Relaxed structures: C2/c LaNbO4(010) on Cmcm Ta3N5(110)

2 cells of LaNbO4(010) on 1 of Ta3N5(110), with [101] along [1-10]; the film is strained by +2.6% and −4.7% in the plane and +1.9% along its normal. The learned potential PET-MAD placed the film on the substrate, for up to three pairs of terminations. DFT then relaxed up to 6 Å on each side of the interface, with the rest of the substrate held and the rest of the film rigid, and the same atoms of each slab alone.

The strained slab of C2/c LaNbO4(010) alone (16 La, 16 Nb and 64 O atoms), relaxed in r2SCAN+rVV10:
96
Lattice="5.4743 0 0 0 10.272 0 0 0 35.84" pbc="T T F"
O 1.909 1.87 6.823
O 5.343 3.976 6.822
O 1.909 7.006 6.823
O 5.343 9.112 6.822
La 3.628 0.357 7.658
La 3.628 5.493 7.658
Nb 0.89 2.925 7.908
Nb 0.89 8.061 7.908
O 5.051 1.818 8.772
O 2.206 4.03 8.77
O 5.051 6.954 8.772
O 2.206 9.166 8.77
O 2.202 1.392 9.542
O 5.055 4.454 9.54
O 2.202 6.528 9.542
O 5.055 9.59 9.54
Nb 0.889 0.357 10.425
Nb 0.889 5.493 10.425
La 3.627 2.926 10.67
La 3.627 8.062 10.67
O 0.061 1.584 11.543
O 1.72 4.268 11.544
O 0.061 6.72 11.543
O 1.72 9.404 11.544
O 2.804 1.593 12.602
O 4.452 4.263 12.598
O 2.804 6.73 12.602
O 4.452 9.399 12.598
La 0.888 2.925 13.488
La 0.888 8.061 13.488
Nb 3.627 0.357 13.711
Nb 3.627 5.493 13.711
O 4.945 1.339 14.625
O 2.31 4.51 14.627
O 4.945 6.475 14.625
O 2.31 9.646 14.627
O 2.308 1.944 15.37
O 4.947 3.905 15.371
O 2.308 7.08 15.37
O 4.947 9.041 15.371
Nb 3.626 2.926 16.286
Nb 3.626 8.062 16.286
La 0.889 0.358 16.509
La 0.889 5.494 16.509
O 4.452 1.692 17.395
O 2.804 4.164 17.395
O 4.452 6.828 17.395
O 2.804 9.3 17.395
O 1.714 1.695 18.441
O 0.067 4.162 18.445
O 1.714 6.831 18.441
O 0.067 9.297 18.445
La 3.625 0.357 19.331
La 3.625 5.493 19.331
Nb 0.889 2.925 19.554
Nb 0.889 8.061 19.554
O 5.047 1.942 20.47
O 2.208 3.907 20.468
O 5.047 7.078 20.47
O 2.208 9.043 20.468
O 2.209 1.337 21.214
O 5.045 4.513 21.213
O 2.209 6.473 21.214
O 5.045 9.649 21.213
Nb 0.888 0.358 22.13
Nb 0.888 5.494 22.13
La 3.626 2.926 22.352
La 3.626 8.062 22.352
O 0.066 1.596 23.239
O 1.714 4.26 23.239
O 0.066 6.732 23.239
O 1.714 9.396 23.239
O 2.809 1.595 24.297
O 4.444 4.261 24.293
O 2.809 6.731 24.297
O 4.444 9.397 24.293
La 0.889 2.927 25.161
La 0.889 8.063 25.161
Nb 3.626 0.358 25.413
Nb 3.626 5.494 25.413
O 4.963 1.373 26.283
O 2.293 4.476 26.285
O 4.963 6.509 26.283
O 2.293 9.612 26.285
O 2.322 1.835 27.058
O 4.935 4.015 27.057
O 2.322 6.971 27.058
O 4.935 9.151 27.057
Nb 3.626 2.928 27.934
Nb 3.626 8.064 27.934
La 0.888 0.359 28.15
La 0.888 5.495 28.15
O 4.657 1.864 29.005
O 2.604 3.999 29.003
O 4.657 7 29.005
O 2.604 9.135 29.003
